Relaxed structures: Fm-3m Pd(100) on P4/nmm SrTiN2(001)

2 cells of Pd(100) on 1 of SrTiN2(001), with [010] along [100]; the film is strained by −0.5% and −0.5% in the plane and +0.9% along its normal. The learned potential PET-MAD placed the film on the substrate, for up to three pairs of terminations. DFT then relaxed up to 6 Å on each side of the interface, with the rest of the substrate held and the rest of the film rigid, and the same atoms of each slab alone.

The interface (12 N, 12 Pd, 6 Sr and 6 Ti atoms), relaxed in r2SCAN+rVV10:
36
Lattice="3.877 0 0 0 3.877 0 0 0 46.08" pbc="T T F"
Sr 0.007 1.942 6.647
N 1.942 0 6.804
Ti 1.94 0.003 8.619
N 3.875 0.002 9.279
N 1.935 1.941 9.281
Ti 0 1.94 9.937
N 0 1.939 11.765
Sr 1.939 0 11.871
Sr 0 1.939 14.361
N 1.939 0 14.468
Ti 1.939 0 16.296
N 0 0 16.962
N 1.939 1.939 16.962
Ti 0 1.939 17.629
N 0 1.939 19.457
Sr 1.939 0 19.564
Sr 0 1.939 22.053
N 1.939 0 22.16
Ti 1.938 0.001 23.981
N 3.876 0.002 24.651
N 1.938 1.94 24.651
Ti 3.876 1.94 25.328
N 3.876 1.941 27.15
Sr 1.938 0.001 27.175
Pd 3.872 1.947 29.268
Pd 1.932 0.01 29.855
Pd 3.87 0.01 31.629
Pd 1.932 1.948 31.629
Pd 1.932 0.01 33.576
Pd 3.87 1.948 33.605
Pd 3.87 0.01 35.553
Pd 1.931 1.948 35.553
Pd 1.931 0.009 37.502
Pd 3.869 1.947 37.502
Pd 3.869 0.008 39.437
Pd 1.93 1.947 39.437

The slab of P4/nmm SrTiN2(001) alone (12 N, 6 Sr and 6 Ti atoms), relaxed in r2SCAN+rVV10:
24
Lattice="3.877 0 0 0 3.877 0 0 0 34.56" pbc="T T F"
Sr 0.007 1.942 6.96
N 1.942 0 7.117
Ti 1.94 0.003 8.932
N 3.875 0.002 9.592
N 1.935 1.941 9.594
Ti 0 1.94 10.25
N 0 1.939 12.078
Sr 1.939 0 12.185
Sr 0 1.939 14.675
N 1.939 0 14.781
Ti 1.939 0 16.61
N 0 0 17.276
N 1.939 1.939 17.276
Ti 0 1.939 17.942
N 0 1.939 19.77
Sr 1.939 0 19.877
Sr 0 1.939 22.367
N 1.939 0 22.473
Ti 1.939 0.001 24.295
N 0 0.001 24.961
N 1.939 1.939 24.961
Ti 0 1.939 25.627
N 0.001 1.94 27.439
Sr 1.939 0 27.563

The strained slab of Fm-3m Pd(100) alone (12 Pd atoms), relaxed in r2SCAN+rVV10:
12
Lattice="3.877 0 0 0 3.877 0 0 0 23.04" pbc="T T F"
Pd 1.929 0.011 6.642
Pd 3.867 1.95 6.642
Pd 3.867 0.012 8.593
Pd 1.928 1.95 8.593
Pd 1.928 0.011 10.546
Pd 3.867 1.95 10.546
Pd 3.867 0.011 12.493
Pd 1.929 1.95 12.493
Pd 1.928 0.01 14.441
Pd 3.867 1.949 14.441
Pd 3.866 0.009 16.377
Pd 1.928 1.948 16.377
